Relaxed structures: P21/m TaS3(10-2) on Fm-3m RbCl(100)

2 cells of TaS3(10-2) on 6 of RbCl(100), with [010] along [001]; the film is strained by −2.1% and −3.1% in the plane and +2.0% along its normal. The learned potential PET-MAD placed the film on the substrate, for up to three pairs of terminations. DFT then relaxed up to 6 Å on each side of the interface, with the rest of the substrate held and the rest of the film rigid, and the same atoms of each slab alone.

The interface (36 Cl, 36 Rb, 72 S and 24 Ta atoms), relaxed in r2SCAN+rVV10:
168
Lattice="4.634 4.634 0 -13.902 13.902 0 0 0 46.08" pbc="T T F"
Cl -0.005 0.005 6.71
Rb -2.32 2.321 6.713
Rb 2.314 2.321 6.713
Cl -4.639 4.639 6.71
Cl -0.005 4.639 6.71
Rb -6.954 6.955 6.713
Rb -2.32 6.955 6.713
Cl -9.273 9.273 6.71
Cl -4.639 9.273 6.71
Rb -11.588 11.589 6.713
Rb -6.954 11.589 6.713
Cl -9.273 13.907 6.71
Rb 0.008 0.008 9.97
Cl -2.314 2.325 9.961
Cl 2.32 2.324 9.961
Rb -4.626 4.642 9.97
Rb 0.008 4.642 9.97
Cl -6.948 6.958 9.961
Cl -2.314 6.958 9.961
Rb -9.26 9.276 9.97
Rb -4.626 9.276 9.97
Cl -11.582 11.592 9.961
Cl -6.948 11.592 9.961
Rb -9.26 13.91 9.97
Cl 0 0 13.255
Rb -2.317 2.317 13.255
Rb 2.317 2.317 13.255
Cl -4.634 4.634 13.255
Cl 0 4.634 13.255
Rb -6.951 6.951 13.255
Rb -2.317 6.951 13.255
Cl -9.268 9.268 13.255
Cl -4.634 9.268 13.255
Rb -11.585 11.585 13.255
Rb -6.951 11.585 13.255
Cl -9.268 13.902 13.255
Rb 0 0 16.532
Cl -2.317 2.317 16.532
Cl 2.317 2.317 16.532
Rb -4.634 4.634 16.532
Rb 0 4.634 16.532
Cl -6.951 6.951 16.532
Cl -2.317 6.951 16.532
Rb -9.268 9.268 16.532
Rb -4.634 9.268 16.532
Cl -11.585 11.585 16.532
Cl -6.951 11.585 16.532
Rb -9.268 13.902 16.532
Cl -9.254 13.878 19.669
Rb -6.956 16.214 19.71
Cl -0.001 4.626 19.779
Rb 2.308 6.951 19.807
Cl -0.013 9.272 19.845
Rb -11.57 16.196 19.815
Cl 4.611 4.648 19.886
Rb -2.314 6.939 19.891
Cl -4.609 9.235 19.911
Rb -6.925 11.552 19.861
Rb -2.34 11.601 19.855
Cl -4.636 13.897 19.882
Rb -9.19 13.817 22.781
Cl -6.901 16.162 22.828
Rb 0.085 4.541 22.982
Cl 2.181 7.078 23.086
Rb -0.071 9.33 23.099
Cl -2.328 11.588 23.13
Cl -11.506 16.133 23.055
Rb 4.596 4.665 23.248
Cl -6.928 11.555 23.154
Cl -2.242 6.866 23.332
Rb -4.643 9.269 23.265
Rb -4.623 13.884 23.297
S -11.03 13.354 25.565
S -8.726 15.658 25.565
S -0.351 2.694 25.977
S 1.938 4.978 25.982
S -9.61 11.916 26.192
S -7.288 14.238 26.192
S -2.713 5.062 26.382
S -0.432 7.338 26.376
Ta 2.06 7.203 26.879
Ta -0.247 4.874 26.951
S -11.318 15.946 27.331
S -9.002 18.264 27.321
S -7.837 10.146 27.409
S -5.519 12.465 27.409
Ta -9.512 14.14 27.371
Ta -7.197 16.459 27.358
S -2.311 4.591 28.346
S 0.036 6.942 28.342
S -6.087 8.399 28.804
S -3.771 10.714 28.804
Ta 0.864 1.451 29.007
Ta 3.177 3.764 29.006
S 3.004 6.259 29.038
S 0.685 3.944 29.098
Ta -6.248 10.876 29.133
S -8.162 12.79 29.089
Ta -3.93 13.191 29.134
S -11.143 13.451 29.099
S -5.847 15.109 29.086
S -8.823 15.771 29.099
S -3.065 7.693 29.271
S -0.755 10.017 29.269
S -11.5 16.129 30.748
S -9.192 18.454 30.743
Ta -4.974 7.286 30.826
Ta -2.658 9.602 30.826
S -8 10.31 30.839
Ta -9.799 12.109 30.83
S -5.683 12.627 30.839
Ta -7.482 14.427 30.83
S -2.494 7.122 31.177
S -0.177 9.439 31.171
S -5.045 9.673 31.434
S -2.728 11.989 31.434
S -9.726 14.357 31.928
S -7.409 16.674 31.928
S -1.713 4.027 32.202
S 0.604 6.344 32.202
S -8.311 12.936 32.669
S -5.994 15.253 32.669
S -0.3 2.609 32.944
S 2.017 4.926 32.944
S -4.983 7.293 33.422
S -2.666 9.61 33.422
S -7.516 9.825 33.689
S -5.2 12.142 33.689
Ta -5.045 9.671 34.035
Ta -2.728 11.988 34.035
Ta -0.22 4.848 34.056
S -2.011 6.641 34.058
Ta 2.097 7.165 34.056
S 0.306 8.958 34.058
S -12.39 14.705 34.092
S -10.073 17.022 34.092
S -6.923 9.234 35.598
S -4.606 11.551 35.598
S 1.134 3.496 35.793
S -1.832 4.144 35.803
S 3.451 5.813 35.793
Ta -3.763 6.076 35.759
S 0.485 6.461 35.803
Ta -1.446 8.393 35.759
Ta -13.192 13.192 35.814
Ta -10.875 15.509 35.814
S -10.703 13.016 35.857
S -8.386 15.333 35.857
S -3.923 8.554 36.062
S -1.606 10.871 36.062
S -7.718 12.351 36.39
S -5.401 14.668 36.39
Ta -0.482 2.794 37.538
Ta 1.835 5.111 37.538
S -2.178 6.806 37.47
S 0.139 9.123 37.47
S -12.563 14.879 37.543
S -10.246 17.196 37.543
Ta -9.67 11.987 37.928
Ta -7.353 14.304 37.928
S -7.174 11.801 38.298
S -4.857 14.118 38.298
S -0.393 5.02 38.692
S 1.924 7.337 38.692
S -9.459 14.087 39.013
S -7.142 16.404 39.013
S 1.025 3.604 39.358
S 3.342 5.921 39.358

The strained slab of P21/m TaS3(10-2) alone (72 S and 24 Ta atoms), relaxed in r2SCAN+rVV10:
96
Lattice="4.634 4.634 0 -13.902 13.902 0 0 0 26.88" pbc="T T F"
S -10.955 13.267 6.499
S -8.638 15.584 6.499
S -0.417 2.73 6.915
S 1.9 5.047 6.915
S -9.54 11.854 7.193
S -7.223 14.171 7.193
S -2.74 5.053 7.546
S -0.423 7.37 7.546
Ta -0.241 4.871 7.974
Ta 2.076 7.188 7.974
Ta -9.461 14.091 8.326
S -11.274 15.904 8.291
Ta -7.144 16.408 8.326
S -8.957 18.221 8.291
S -7.793 10.105 8.438
S -5.476 12.422 8.438
S -2.239 4.551 9.47
S 0.078 6.868 9.47
S -6.046 8.358 9.819
S -3.729 10.675 9.819
Ta 0.928 1.385 9.99
Ta 3.245 3.702 9.99
S 0.754 3.876 10.063
S 3.071 6.193 10.063
S -8.122 12.752 10.088
S -11.09 13.403 10.068
S -5.805 15.069 10.088
S -8.773 15.72 10.068
Ta -6.205 10.834 10.155
Ta -3.888 13.151 10.155
S -3.026 7.655 10.285
S -0.709 9.972 10.285
S -11.438 16.068 11.728
S -9.121 18.385 11.728
Ta -4.934 7.245 11.838
Ta -2.616 9.562 11.838
Ta -9.757 12.069 11.83
Ta -7.44 14.386 11.83
S -7.961 10.273 11.856
S -5.644 12.59 11.856
S -2.455 7.083 12.19
S -0.138 9.4 12.19
S -5.005 9.633 12.444
S -2.688 11.95 12.444
S -9.681 14.313 12.933
S -7.364 16.63 12.933
S -1.667 3.983 13.207
S 0.65 6.3 13.207
S -8.265 12.892 13.674
S -5.948 15.209 13.674
S -0.254 2.565 13.949
S 2.062 4.882 13.949
S -4.937 7.249 14.427
S -2.62 9.566 14.427
S -7.471 9.781 14.694
S -5.154 12.098 14.694
Ta -5 9.627 15.04
Ta -2.683 11.944 15.04
Ta -0.174 4.804 15.061
S -1.966 6.597 15.063
Ta 2.143 7.121 15.061
S 0.351 8.914 15.063
S -12.345 14.662 15.097
S -10.027 16.979 15.097
S -6.877 9.19 16.604
S -4.56 11.507 16.604
S 1.18 3.452 16.798
S -1.786 4.101 16.808
S 3.497 5.769 16.798
Ta -3.717 6.033 16.764
S 0.531 6.417 16.808
Ta -1.4 8.35 16.764
Ta -13.146 13.149 16.819
Ta -10.829 15.465 16.819
S -10.658 12.972 16.862
S -8.341 15.289 16.862
S -6.194 6.193 17.067
S -3.877 8.511 17.067
S -9.99 9.99 17.395
S -7.673 12.307 17.395
Ta -0.436 2.75 18.543
Ta 1.881 5.067 18.543
S -2.133 6.762 18.475
S 0.184 9.079 18.475
S -12.517 14.835 18.548
S -10.2 17.152 18.548
Ta -9.624 11.943 18.933
Ta -7.307 14.26 18.933
S -7.128 11.757 19.303
S -4.811 14.074 19.303
S -0.347 4.977 19.697
S 1.97 7.294 19.697
S -9.413 14.043 20.018
S -7.096 16.36 20.018
S 1.071 3.56 20.363
S 3.388 5.877 20.363

The interface (36 Cl, 36 Rb, 72 S and 24 Ta atoms), relaxed in r2SCAN+rVV10:
168
Lattice="4.634 4.634 0 -13.902 13.902 0 0 0 50.4" pbc="T T F"
Cl -0.005 0.005 7.536
Rb -2.32 2.321 7.539
Rb 2.314 2.321 7.539
Cl -4.639 4.639 7.536
Cl -0.005 4.639 7.536
Rb -6.954 6.955 7.539
Rb -2.32 6.955 7.539
Cl -9.273 9.273 7.536
Cl -4.639 9.273 7.536
Rb -11.588 11.589 7.539
Rb -6.954 11.589 7.539
Cl -9.273 13.907 7.536
Rb 0.008 0.008 10.796
Cl -2.314 2.325 10.786
Cl 2.32 2.324 10.786
Rb -4.626 4.642 10.796
Rb 0.008 4.642 10.796
Cl -6.948 6.958 10.786
Cl -2.314 6.958 10.786
Rb -9.26 9.276 10.796
Rb -4.626 9.276 10.796
Cl -11.582 11.592 10.786
Cl -6.948 11.592 10.786
Rb -9.26 13.91 10.796
Cl 0 0 14.081
Rb -2.317 2.317 14.081
Rb 2.317 2.317 14.081
Cl -4.634 4.634 14.081
Cl 0 4.634 14.081
Rb -6.951 6.951 14.081
Rb -2.317 6.951 14.081
Cl -9.268 9.268 14.081
Cl -4.634 9.268 14.081
Rb -11.585 11.585 14.081
Rb -6.951 11.585 14.081
Cl -9.268 13.902 14.081
Rb 0 0 17.358
Cl -2.317 2.317 17.358
Cl 2.317 2.317 17.358
Rb -4.634 4.634 17.358
Rb 0 4.634 17.358
Cl -6.951 6.951 17.358
Cl -2.317 6.951 17.358
Rb -9.268 9.268 17.358
Rb -4.634 9.268 17.358
Cl -11.585 11.585 17.358
Cl -6.951 11.585 17.358
Rb -9.268 13.902 17.358
Cl 4.617 4.644 20.648
Cl -4.629 9.25 20.612
Rb -6.96 11.582 20.573
Rb -2.335 11.59 20.592
Cl -4.653 13.909 20.593
Rb 2.312 2.315 20.654
Cl -0.016 4.642 20.674
Rb -2.329 6.954 20.71
Rb 2.307 6.953 20.659
Cl -0.002 9.26 20.681
Cl -9.284 13.91 20.662
Rb -6.962 16.222 20.657
Cl -6.99 11.608 23.735
Cl -2.301 11.552 23.766
Rb -4.678 13.93 23.827
Cl 2.298 2.326 23.937
Rb -0.009 4.633 23.933
Rb 4.614 4.644 23.898
Rb -4.637 9.254 23.863
Rb -0.035 9.29 23.948
Cl -6.992 16.248 23.935
Cl 2.287 6.971 23.959
Rb -9.271 13.893 23.957
Cl -2.319 6.94 24.152
S -7.037 9.449 26.382
S -4.836 11.65 26.382
S -5.251 7.515 27.55
S -2.902 9.864 27.55
S -8.021 12.634 27.728
S -5.101 14.348 27.779
S -2.168 6.781 27.939
Ta -3.113 12.36 27.942
S 0.16 9.087 27.958
Ta -5.354 9.967 27.971
Ta -4.082 6.376 29.516
Ta -1.763 8.695 29.516
Ta -8.91 11.296 29.48
Ta -6.683 13.523 29.481
S -7.208 9.501 29.65
S -4.888 11.822 29.65
S -1.604 6.218 29.852
S 0.718 8.529 29.871
S -6.783 16.031 29.915
S -4.144 8.757 30.175
S -1.836 11.083 30.174
S -8.878 13.491 30.794
S -0.78 3.079 30.94
S 1.537 5.396 30.94
S -5.712 14.96 31.323
S -7.498 12.111 31.368
S 0.638 1.66 31.676
S 2.955 3.978 31.676
S -4.054 6.349 32.139
S -1.738 8.665 32.139
S -6.599 8.891 32.445
S -4.28 11.21 32.445
Ta 0.701 3.915 32.775
S -1.095 5.716 32.753
Ta 3.018 6.232 32.775
S 1.222 8.032 32.752
Ta -4.116 8.726 32.777
Ta -1.798 11.042 32.776
S -11.608 13.895 32.901
S -9.285 16.219 32.901
S -5.996 8.286 34.346
S -3.679 10.603 34.346
S -9.877 12.177 34.272
S -7.56 14.494 34.272
S -0.951 3.248 34.517
Ta -2.832 5.144 34.46
S 1.366 5.565 34.517
Ta -0.515 7.461 34.46
S 1.992 2.629 34.571
S 4.309 4.946 34.571
Ta -10.029 14.636 34.631
Ta -7.712 16.953 34.631
S -6.864 11.49 34.742
S -4.547 13.807 34.742
S -2.984 7.599 34.818
S -0.667 9.916 34.818
S -1.253 5.878 36.184
S 1.064 8.195 36.184
Ta 0.335 1.964 36.303
Ta 2.652 4.281 36.303
Ta -8.746 11.052 36.309
Ta -6.429 13.369 36.309
S -11.771 14.066 36.327
S -9.454 16.383 36.327
S -6.275 10.896 36.651
S -3.958 13.213 36.651
S -8.803 13.425 36.936
S -6.486 15.742 36.936
S 0.401 4.215 37.414
S 2.718 6.532 37.414
S -5.337 7.647 37.736
S -3.02 9.964 37.736
S 1.823 2.793 38.135
S 4.14 5.11 38.135
S -3.956 6.263 38.374
S -1.639 8.58 38.374
S -8.704 11.007 38.906
S -6.387 13.324 38.906
S -11.248 13.55 39.19
S -8.931 15.867 39.19
Ta -8.769 13.389 39.547
Ta -6.452 15.706 39.547
Ta -3.845 8.473 39.606
S -5.62 10.247 39.617
Ta -1.528 10.79 39.606
S -3.303 12.564 39.617
S -10.695 13.004 41.104
S -8.378 15.32 41.104
S -4.971 7.28 41.328
S -2.654 9.597 41.328
Ta -7.459 9.772 41.276
Ta -5.142 12.089 41.276
S -7.622 12.248 41.564
S -5.305 14.565 41.564
S -5.725 10.346 42.837
S -3.408 12.663 42.837

The strained slab of P21/m TaS3(10-2) alone (72 S and 24 Ta atoms), relaxed in r2SCAN+rVV10:
96
Lattice="4.634 4.634 0 -13.902 13.902 0 0 0 30.24" pbc="T T F"
S -7.021 9.413 6.899
S -4.801 11.632 6.899
S -5.255 7.514 8.176
S -2.902 9.867 8.176
S -7.988 12.599 8.31
S -5.094 14.339 8.345
Ta -5.358 9.97 8.518
Ta -3.128 12.374 8.489
S -2.187 6.799 8.584
S 0.151 9.094 8.596
Ta -8.911 11.28 10.057
Ta -6.669 13.522 10.057
Ta -4.093 6.381 10.156
Ta -1.769 8.705 10.156
S -7.203 9.494 10.209
S -4.882 11.815 10.209
S -1.606 6.218 10.482
S 0.711 8.535 10.506
S -6.78 16.025 10.488
S -4.152 8.764 10.804
S -1.841 11.087 10.812
S -8.872 13.483 11.365
S -0.784 3.083 11.559
S 1.533 5.4 11.559
S -7.491 12.101 11.941
S -5.716 14.961 11.91
S 0.634 1.664 12.296
S 2.951 3.981 12.296
S -4.057 6.353 12.769
S -1.743 8.668 12.769
S -6.604 8.894 13.068
S -4.283 11.214 13.068
Ta 0.697 3.918 13.394
S -1.098 5.719 13.371
Ta 3.014 6.235 13.394
S 1.219 8.036 13.373
Ta -4.12 8.73 13.398
Ta -1.801 11.044 13.399
S -11.611 13.898 13.519
S -9.288 16.221 13.519
S -9.881 12.181 14.891
S -7.564 14.498 14.891
S -6 8.29 14.965
S -3.683 10.607 14.965
S -0.956 3.252 15.136
Ta -2.836 5.148 15.079
S 1.361 5.569 15.136
Ta -0.519 7.465 15.079
S 1.988 2.633 15.19
S 4.305 4.95 15.19
Ta -10.033 14.64 15.25
Ta -7.716 16.957 15.25
S -2.989 7.603 15.437
S -0.672 9.92 15.437
S -6.868 11.494 15.361
S -4.551 13.811 15.361
S -1.257 5.881 16.803
S 1.06 8.198 16.803
Ta 0.331 1.968 16.922
Ta 2.648 4.285 16.922
Ta -8.751 11.056 16.928
Ta -6.433 13.373 16.928
S -11.776 14.07 16.946
S -9.459 16.387 16.946
S -6.279 10.899 17.27
S -3.962 13.216 17.27
S -8.808 13.429 17.555
S -6.491 15.746 17.555
S 0.397 4.219 18.033
S 2.714 6.536 18.033
S -5.341 7.651 18.355
S -3.024 9.968 18.355
S 1.819 2.797 18.754
S 4.136 5.114 18.754
S -3.96 6.267 18.993
S -1.643 8.584 18.993
S -8.708 11.011 19.525
S -6.391 13.328 19.525
S -11.252 13.553 19.809
S -8.935 15.87 19.809
Ta -3.85 8.477 20.225
S -5.625 10.251 20.236
Ta -1.533 10.794 20.225
S -3.308 12.568 20.236
Ta -8.774 13.393 20.166
Ta -6.457 15.71 20.166
S -10.7 13.007 21.723
S -8.383 15.324 21.723
S -4.976 7.284 21.947
S -2.659 9.601 21.947
Ta -7.463 9.776 21.894
Ta -5.146 12.093 21.894
S -7.626 12.252 22.183
S -5.309 14.569 22.183
S -5.729 10.35 23.456
S -3.412 12.667 23.456
